Relaxed structures: Fd-3m YRh2(110) on Pm-3n Cr3Si(110)

2 cells of YRh2(110) on 3 of Cr3Si(110), with [001] along [1-11]; the film is strained by +3.4% and +3.4% in the plane and −3.1% along its normal. The learned potential PET-MAD placed the film on the substrate, for up to three pairs of terminations. DFT then relaxed up to 6 Å on each side of the interface, with the rest of the substrate held and the rest of the film rigid, and the same atoms of each slab alone.

The interface (72 Cr, 40 Rh, 24 Si and 20 Y atoms), relaxed in r2SCAN+rVV10:
156
Lattice="4.4659 6.3158 0 -8.9318 6.3158 0 0 0 38.4" pbc="T T F"
Si -2.229 3.178 7.202
Si 2.236 3.178 7.202
Si -4.462 6.297 7.201
Si 0.004 6.297 7.201
Si -2.229 9.493 7.202
Si -4.462 12.612 7.201
Cr -4.463 3.904 7.882
Cr 0.003 3.904 7.882
Cr -6.696 5.572 7.883
Cr -2.23 5.572 7.883
Cr 2.236 5.572 7.883
Cr -4.463 10.22 7.882
Cr -1.114 1.579 8.714
Cr 1.115 1.581 8.713
Cr -5.58 7.895 8.714
Cr -3.35 7.896 8.713
Cr -1.114 7.895 8.714
Cr 1.115 7.896 8.713
Cr -2.233 4.001 9.472
Cr 2.233 4.001 9.472
Cr -4.466 5.474 9.471
Cr 0 5.474 9.471
Cr -2.233 10.316 9.472
Cr -4.466 11.79 9.471
Si -4.465 3.162 10.27
Si 0.001 3.162 10.27
Si -6.699 6.313 10.269
Si -2.233 6.313 10.269
Si 2.232 6.313 10.269
Si -4.465 9.478 10.27
Cr -0.001 0.798 11.049
Cr -2.233 2.359 11.049
Cr -4.467 7.114 11.049
Cr -0.001 7.114 11.049
Cr -6.699 8.675 11.049
Cr -2.233 8.675 11.049
Cr -5.582 4.737 11.846
Cr -3.351 4.736 11.846
Cr -1.116 4.737 11.846
Cr 1.115 4.736 11.846
Cr 3.35 4.737 11.846
Cr -3.351 11.052 11.846
Cr 0 2.368 12.623
Cr -6.699 7.105 12.623
Cr -2.233 7.105 12.623
Cr 2.233 7.105 12.623
Cr -4.466 8.684 12.623
Cr 0 8.684 12.623
Si 0 0 13.412
Si -2.233 3.158 13.412
Si 2.233 3.158 13.412
Si -4.466 6.316 13.412
Si 0 6.316 13.412
Si -2.233 9.474 13.412
Cr -4.469 3.943 14.208
Cr 0.008 3.943 14.234
Cr -6.705 5.51 14.222
Cr -2.228 5.51 14.194
Cr 2.231 5.526 14.21
Cr -4.478 10.281 14.216
Cr -1.098 1.596 14.999
Cr 1.107 1.585 15.009
Cr -5.585 7.874 14.979
Cr -3.368 7.896 14.986
Cr -1.115 7.904 14.982
Cr 1.115 7.904 14.983
Cr -2.223 3.94 15.772
Cr 2.216 3.91 15.796
Cr -4.487 5.508 15.783
Cr 0.003 5.554 15.795
Cr -2.24 10.239 15.787
Cr -4.473 11.883 15.842
Si -2.249 6.324 16.502
Si 2.247 6.338 16.538
Si -4.45 9.483 16.549
Si -6.731 6.292 16.575
Si -0.022 9.449 16.57
Si -0.004 3.127 16.694
Cr -6.62 8.616 17.346
Cr -2.269 2.296 17.403
Cr -4.514 7.069 17.354
Cr -0.01 7.161 17.392
Cr -2.255 8.627 17.503
Cr 0.022 0.823 17.629
Cr -5.613 4.664 18.133
Cr -3.312 4.677 18.09
Cr -1.109 4.831 18.114
Cr 3.279 4.752 18.081
Cr 1.119 4.875 18.12
Cr -3.338 11.024 18.142
Cr -2.355 6.905 18.807
Cr -4.625 8.657 18.818
Cr 2.233 6.94 18.933
Cr -6.828 6.765 18.996
Cr 0.291 9.048 19.001
Cr -1.114 2.81 19.251
Rh 1.21 2.791 19.471
Rh -4.517 6.199 19.872
Rh -0.184 6.729 19.888
Rh -4.677 10.502 20.162
Rh -0.148 0.585 20.552
Rh -2.549 1.934 21.016
Rh -6.856 5.321 20.956
Y -2.6 8.582 21.045
Rh -4.633 3.714 21.144
Y -2.011 5.051 21.166
Y 1.536 5.056 21.245
Y -6.06 8.298 21.499
Rh -0.189 2.78 22.259
Rh -0.244 7.602 22.437
Rh -4.61 6.022 22.46
Rh -4.604 11.045 22.538
Rh -0.206 5.187 23.704
Rh -2.399 6.779 23.733
Y 2.62 6.905 23.652
Y -3.021 3.6 23.767
Rh 2.053 3.628 23.761
Y -7.522 6.791 23.771
Rh -4.516 8.427 23.796
Y -1.828 10.059 23.769
Rh -0.184 2.861 25
Rh -4.65 6.019 25
Rh -0.183 7.596 25
Rh -4.649 10.754 25
Rh -0.185 0.49 26.284
Rh -2.416 2.07 26.283
Rh -4.651 3.648 26.284
Rh -6.882 5.228 26.283
Y 1.473 5.203 26.285
Y -1.84 5.255 26.284
Y -6.305 8.412 26.284
Y -2.993 8.361 26.285
Rh -0.183 2.857 27.638
Rh -4.649 6.014 27.638
Rh -0.182 7.593 27.639
Rh -4.648 10.751 27.639
Y -3.009 3.592 28.737
Y -7.475 6.749 28.737
Y 2.653 6.861 28.738
Y -1.813 10.019 28.738
Rh 2.049 3.643 28.862
Rh -0.178 5.224 28.865
Rh -2.417 6.801 28.862
Rh -4.644 8.382 28.865
Rh -0.132 2.926 30.247
Rh -4.598 6.084 30.247
Rh -0.232 7.52 30.246
Rh -4.697 10.678 30.246
Rh -0.177 0.486 31.12
Rh -2.414 2.061 31.121
Rh -4.643 3.644 31.12
Rh -6.88 5.219 31.121
Y -1.915 5.136 31.237
Y 1.564 5.316 31.24
Y -6.38 8.294 31.237
Y -2.902 8.474 31.24

The strained slab of Fd-3m YRh2(110) alone (40 Rh and 20 Y atoms), relaxed in r2SCAN+rVV10:
60
Lattice="4.4659 6.3158 0 -8.9318 6.3158 0 0 0 25.6" pbc="T T F"
Rh -0.127 2.98 7.159
Rh -4.596 6.136 7.159
Rh -0.299 7.483 7.156
Rh -4.764 10.638 7.156
Y -1.933 5.168 8.102
Y 1.499 5.283 8.095
Y -6.399 8.325 8.101
Y -2.968 8.44 8.096
Rh -0.218 0.488 8.426
Rh -2.451 2.066 8.426
Rh -4.684 3.645 8.426
Rh -6.917 5.224 8.427
Rh -0.199 2.884 9.647
Rh -4.664 6.041 9.647
Rh -0.238 7.562 9.645
Rh -4.705 10.721 9.646
Y -3.025 3.626 10.83
Y -7.491 6.784 10.83
Y 2.584 6.821 10.828
Y -1.882 9.979 10.828
Rh 2.014 3.646 10.895
Rh -0.218 5.225 10.894
Rh -2.451 6.804 10.894
Rh -4.684 8.383 10.894
Rh -0.22 2.857 12.18
Rh -4.686 6.015 12.18
Rh -0.219 7.592 12.18
Rh -4.685 10.75 12.18
Rh -0.221 0.486 13.464
Rh -2.452 2.066 13.464
Rh -4.687 3.644 13.464
Rh -6.918 5.224 13.464
Y 1.437 5.199 13.465
Y -1.875 5.251 13.464
Y -6.341 8.409 13.464
Y -3.029 8.357 13.465
Rh -0.219 2.853 14.818
Rh -4.685 6.011 14.818
Rh -0.217 7.59 14.819
Rh -4.683 10.748 14.819
Y -3.045 3.588 15.918
Y -7.51 6.746 15.918
Y 2.617 6.857 15.919
Y -1.849 10.015 15.919
Rh 2.013 3.639 16.043
Rh -0.214 5.22 16.045
Rh -2.452 6.797 16.043
Rh -4.68 8.378 16.045
Rh -0.168 2.923 17.428
Rh -4.634 6.08 17.428
Rh -0.267 7.516 17.427
Rh -4.733 10.674 17.427
Rh -0.213 0.482 18.3
Rh -2.45 2.057 18.302
Rh -4.679 3.64 18.3
Rh -6.916 5.215 18.302
Y -1.95 5.133 18.417
Y 1.528 5.313 18.421
Y -6.416 8.29 18.417
Y -2.938 8.471 18.421

The interface (72 Cr, 40 Rh, 24 Si and 20 Y atoms), relaxed in r2SCAN+rVV10:
156
Lattice="4.4659 6.3158 0 -8.9318 6.3158 0 0 0 38.4" pbc="T T F"
Si 0.005 0.022 6.976
Si -4.461 6.337 6.976
Si 0.005 6.337 6.976
Cr -4.471 3.993 7.848
Cr -0.005 3.993 7.848
Cr -6.694 5.737 7.767
Cr -2.228 5.737 7.767
Cr 2.238 5.737 7.767
Cr -4.471 10.309 7.848
Cr -1.065 1.568 8.601
Cr 1.067 1.567 8.603
Cr -5.531 7.883 8.601
Cr -3.399 7.883 8.603
Cr -1.065 7.883 8.601
Cr 1.067 7.883 8.603
Cr -2.233 3.98 9.161
Cr 2.233 3.98 9.161
Cr -2.233 10.295 9.161
Cr -4.467 5.469 9.274
Cr -0.001 5.469 9.274
Cr -4.467 11.785 9.274
Si -4.466 3.174 10.139
Si 0 3.174 10.139
Si -6.698 6.306 10.13
Si -2.232 6.306 10.13
Si 2.233 6.306 10.13
Si -4.466 9.49 10.139
Cr 0 0.812 10.92
Cr -2.233 2.378 10.866
Cr -4.466 7.127 10.92
Cr 0 7.127 10.92
Cr -6.699 8.694 10.866
Cr -2.233 8.694 10.866
Cr -5.588 4.738 11.677
Cr -3.345 4.737 11.677
Cr -1.122 4.738 11.677
Cr 1.121 4.737 11.677
Cr 3.344 4.738 11.677
Cr -3.345 11.053 11.677
Cr 0 2.368 12.46
Cr -6.699 7.105 12.46
Cr -2.233 7.105 12.46
Cr 2.233 7.105 12.46
Cr -4.466 8.684 12.46
Cr 0 8.684 12.46
Si 0 0 13.249
Si -2.233 3.158 13.249
Si 2.233 3.158 13.249
Si -4.466 6.316 13.249
Si 0 6.316 13.249
Si -2.233 9.474 13.249
Cr -4.461 3.961 14.049
Cr -6.706 5.509 14.044
Cr 0.004 3.966 14.095
Cr -2.228 5.519 14.057
Cr 2.24 5.521 14.062
Cr -4.471 10.269 14.059
Cr -1.106 1.604 14.838
Cr 1.101 1.605 14.828
Cr -5.579 7.89 14.827
Cr -3.356 7.896 14.84
Cr -1.115 7.892 14.842
Cr 1.123 7.894 14.83
Cr -2.211 3.947 15.629
Cr 2.224 3.949 15.623
Cr -4.461 5.516 15.604
Cr -2.242 10.248 15.59
Cr -4.474 11.862 15.629
Cr 0.011 5.55 15.659
Si -4.428 3.138 16.389
Si -6.715 6.317 16.361
Si -2.217 6.325 16.418
Si 2.242 6.349 16.407
Si -4.487 9.436 16.446
Si -0.01 3.196 16.524
Cr -4.477 7.052 17.248
Cr -6.741 8.6 17.197
Cr -2.219 8.649 17.241
Cr 0.014 0.84 17.255
Cr -2.202 2.307 17.272
Cr 0.017 7.141 17.314
Cr -5.602 4.729 17.836
Cr 3.309 4.758 17.934
Cr -3.353 11.06 17.898
Cr -3.301 4.755 17.961
Cr 1.127 4.857 18.02
Cr -1.155 4.832 18.072
Cr -6.645 6.931 18.744
Cr -0.087 8.944 18.748
Cr -2.299 7.129 18.768
Cr -4.347 8.511 18.801
Cr 2.364 6.978 18.85
Rh 0.043 2.651 19.234
Cr -8.819 6.401 19.45
Si -6.578 9.418 19.361
Si -2.338 3.098 19.498
Si -2.206 9.719 19.554
Rh -4.498 5.962 19.881
Rh 0.004 6.726 19.945
Rh -4.543 10.385 20.271
Rh -4.428 3.242 21.097
Rh -2.156 1.614 21.271
Rh -6.663 4.844 21.429
Y -1.613 4.957 21.402
Y 1.765 4.977 21.381
Y -6.239 7.846 21.618
Y -2.858 7.945 21.628
Rh 0.014 0.097 21.768
Rh -4.368 5.599 22.62
Rh -0.032 2.534 22.665
Rh 0.065 7.249 22.664
Rh -4.392 10.275 22.809
Y -2.745 3.233 23.914
Rh 2.244 3.263 24.004
Rh 0.06 4.864 23.983
Rh -2.179 6.412 24.018
Y -1.553 9.624 23.962
Y -7.255 6.318 24.137
Y 2.801 6.44 24.085
Rh -4.479 7.94 24.058
Rh 0.032 2.45 25.271
Rh -4.434 5.608 25.271
Rh 0.033 7.185 25.271
Rh -4.433 10.343 25.271
Rh 0.03 0.079 26.555
Rh -2.2 1.659 26.555
Rh -4.435 3.237 26.555
Rh -6.666 4.817 26.555
Y -1.624 4.844 26.555
Y 1.688 4.792 26.556
Y -2.778 7.95 26.556
Y -6.09 8.002 26.555
Rh 0.032 2.446 27.909
Rh -4.434 5.604 27.909
Rh 0.034 7.183 27.911
Rh -4.432 10.34 27.911
Y -2.793 3.181 29.009
Y -7.259 6.339 29.009
Y 2.869 6.45 29.01
Y -1.597 9.608 29.01
Rh 2.265 3.232 29.134
Rh 0.038 4.813 29.136
Rh -2.201 6.39 29.134
Rh -4.428 7.971 29.136
Rh 0.084 2.516 30.519
Rh -4.382 5.673 30.519
Rh -0.016 7.109 30.518
Rh -4.482 10.267 30.518
Rh 0.038 0.075 31.391
Rh -2.199 1.65 31.393
Rh -4.428 3.233 31.391
Rh -6.664 4.808 31.393
Y -1.699 4.725 31.508
Y 1.78 4.906 31.512
Y -6.165 7.883 31.508
Y -2.686 8.063 31.512

The interface (72 Cr, 40 Rh, 24 Si and 20 Y atoms), relaxed in r2SCAN+rVV10:
156
Lattice="4.4659 6.3158 0 -8.9318 6.3158 0 0 0 38.4" pbc="T T F"
Si -2.229 3.178 6.715
Si 2.236 3.178 6.715
Si -4.462 6.297 6.714
Si 0.004 6.297 6.714
Si -2.229 9.493 6.715
Si -4.462 12.612 6.714
Cr -4.463 3.904 7.395
Cr 0.003 3.904 7.395
Cr -6.696 5.572 7.396
Cr -2.23 5.572 7.396
Cr 2.236 5.572 7.396
Cr -4.463 10.22 7.395
Cr -1.114 1.579 8.227
Cr 1.115 1.581 8.226
Cr -5.58 7.895 8.227
Cr -3.35 7.896 8.226
Cr -1.114 7.895 8.227
Cr 1.115 7.896 8.226
Cr -2.233 4.001 8.985
Cr 2.233 4.001 8.985
Cr -4.466 5.474 8.984
Cr 0 5.474 8.984
Cr -2.233 10.316 8.985
Cr -4.466 11.79 8.984
Si -4.465 3.162 9.783
Si 0.001 3.162 9.783
Si -6.699 6.313 9.782
Si -2.233 6.313 9.782
Si 2.232 6.313 9.782
Si -4.465 9.478 9.783
Cr -0.001 0.798 10.562
Cr -2.233 2.359 10.562
Cr -4.467 7.114 10.562
Cr -0.001 7.114 10.562
Cr -6.699 8.675 10.562
Cr -2.233 8.675 10.562
Cr -5.582 4.737 11.359
Cr -3.351 4.736 11.359
Cr -1.116 4.737 11.359
Cr 1.115 4.736 11.359
Cr 3.35 4.737 11.359
Cr -3.351 11.052 11.359
Cr 0 2.368 12.136
Cr -6.699 7.105 12.136
Cr -2.233 7.105 12.136
Cr 2.233 7.105 12.136
Cr -4.466 8.684 12.136
Cr 0 8.684 12.136
Si 0 0 12.925
Si -2.233 3.158 12.925
Si 2.233 3.158 12.925
Si -4.466 6.316 12.925
Si 0 6.316 12.925
Si -2.233 9.474 12.925
Cr -4.472 3.946 13.737
Cr 0.005 3.95 13.739
Cr -6.699 5.515 13.74
Cr -2.234 5.505 13.704
Cr 2.237 5.529 13.72
Cr -4.468 10.282 13.722
Cr -1.108 1.588 14.511
Cr -7.811 7.891 14.514
Cr -5.578 7.876 14.498
Cr -3.36 7.902 14.503
Cr -1.11 7.906 14.503
Cr 1.114 7.895 14.509
Cr -2.24 3.933 15.285
Cr 2.228 3.922 15.309
Cr -4.474 5.516 15.314
Cr 0.007 5.524 15.265
Cr -2.22 10.255 15.319
Cr -4.458 11.899 15.365
Si -2.256 6.322 15.996
Si -4.435 9.519 16.036
Si -6.705 6.283 16.106
Si 2.268 6.314 16.061
Si -0.014 9.438 16.13
Si -0.007 3.098 16.151
Cr -6.597 8.614 16.814
Cr -2.274 2.293 16.924
Cr -4.47 7.137 16.893
Cr -0.013 7.089 16.95
Cr -2.244 8.671 17.006
Cr 0.022 0.85 17.111
Cr -1.138 4.792 17.497
Cr 1.056 4.814 17.57
Cr -5.562 4.665 17.719
Cr -3.351 4.659 17.67
Cr 3.344 4.737 17.688
Cr -3.397 11.066 17.704
Cr -2.165 6.992 18.252
Cr -4.681 8.861 18.286
Cr 2.132 6.981 18.387
Cr -6.713 6.821 18.478
Cr 0.086 8.564 18.539
Cr -0.941 2.877 18.719
Rh 1.374 2.804 18.979
Rh -4.323 6.379 19.325
Rh -0.053 0.467 19.776
Rh -4.358 3.926 20.244
Y -2.526 8.872 20.318
Rh -2.353 2.014 20.409
Rh -6.631 5.436 20.369
Y 1.832 5.163 20.548
Y -1.618 5.371 20.476
Y -5.842 8.399 20.91
Rh -0.009 2.917 21.474
Rh -0.092 7.778 21.612
Rh -4.405 10.954 21.626
Rh -4.353 6.075 21.821
Rh 0.016 5.322 22.933
Y 2.768 6.986 22.95
Y -2.801 3.737 22.976
Rh 2.251 3.746 23.037
Y -7.419 6.826 23.023
Rh -2.173 6.911 23.029
Y -1.586 10.155 23.037
Rh -4.27 8.57 23.094
Rh -0.043 2.935 24.139
Rh -4.49 6.188 24.277
Rh 0.057 7.702 24.252
Rh -4.468 10.933 24.272
Rh 0.014 0.633 25.523
Rh -2.216 2.213 25.523
Rh -4.451 3.791 25.523
Y 1.673 5.346 25.524
Rh -6.682 5.371 25.523
Y -1.64 5.397 25.524
Y -2.793 8.504 25.524
Y -6.106 8.555 25.524
Rh 0.035 3.021 26.764
Rh -4.431 6.179 26.764
Rh 0.019 7.741 26.893
Rh -4.447 10.899 26.893
Y -2.8 3.751 28.037
Y -7.266 6.908 28.037
Rh 2.254 3.745 28.134
Rh -0.019 5.356 28.132
Rh -2.212 6.903 28.134
Y 2.815 6.955 28.053
Rh -4.485 8.514 28.132
Y -1.651 10.113 28.053
Rh -0.002 2.97 29.269
Rh -4.468 6.128 29.269
Rh -0.034 7.657 29.534
Rh -4.5 10.815 29.534
Rh 0.006 0.622 30.451
Rh -2.213 2.188 30.453
Rh -4.46 3.779 30.451
Rh -6.679 5.346 30.453
Y 1.659 5.31 30.602
Y -2.807 8.468 30.602
Y -1.816 5.133 30.788
Y -6.282 8.291 30.788
Rh 0.164 3.185 31.734
Rh -4.302 6.343 31.734

The strained slab of Fd-3m YRh2(110) alone (40 Rh and 20 Y atoms), relaxed in r2SCAN+rVV10:
60
Lattice="4.4659 6.3158 0 -8.9318 6.3158 0 0 0 25.6" pbc="T T F"
Rh 0.188 3.202 6.567
Rh -4.276 6.357 6.567
Y -1.793 5.141 7.522
Y -6.259 8.299 7.524
Y 1.674 5.306 7.706
Y -2.791 8.463 7.707
Rh 0.035 0.643 7.887
Rh -2.177 2.207 7.887
Rh -4.43 3.802 7.887
Rh -6.644 5.364 7.887
Rh -0.002 7.675 8.871
Rh -4.468 10.832 8.871
Rh 0.039 2.993 9.054
Rh -4.429 6.153 9.054
Rh 2.271 3.762 10.234
Rh 0.016 5.356 10.233
Rh -2.195 6.92 10.233
Y 2.829 6.945 10.234
Rh -4.45 8.514 10.233
Y -1.636 10.102 10.234
Y -2.79 3.734 10.263
Y -7.257 6.891 10.263
Rh 0.025 2.983 11.534
Rh -4.439 6.139 11.534
Rh 0.026 7.716 11.513
Rh -4.439 10.874 11.513
Rh 0.032 0.622 12.803
Rh -2.199 2.201 12.803
Rh -4.434 3.779 12.803
Y 1.69 5.334 12.804
Rh -6.665 5.359 12.803
Y -1.622 5.386 12.803
Y -6.088 8.544 12.803
Y -2.776 8.492 12.804
Rh 0.052 3.01 14.044
Rh -4.414 6.168 14.044
Rh 0.037 7.729 14.173
Rh -4.429 10.887 14.173
Y -2.783 3.739 15.317
Y -7.249 6.897 15.317
Y 2.832 6.943 15.332
Y -1.634 10.101 15.332
Rh 2.272 3.733 15.413
Rh -0.002 5.344 15.412
Rh -2.194 6.891 15.413
Rh -4.467 8.502 15.412
Rh 0.015 2.958 16.549
Rh -4.45 6.116 16.549
Rh -0.017 7.646 16.814
Rh -4.483 10.804 16.814
Rh 0.024 0.61 17.731
Rh -2.196 2.176 17.733
Rh -4.442 3.768 17.731
Rh -6.662 5.334 17.733
Y 1.676 5.298 17.882
Y -2.79 8.456 17.882
Y -1.799 5.122 18.067
Y -6.265 8.28 18.067
Rh 0.181 3.173 19.013
Rh -4.284 6.331 19.013
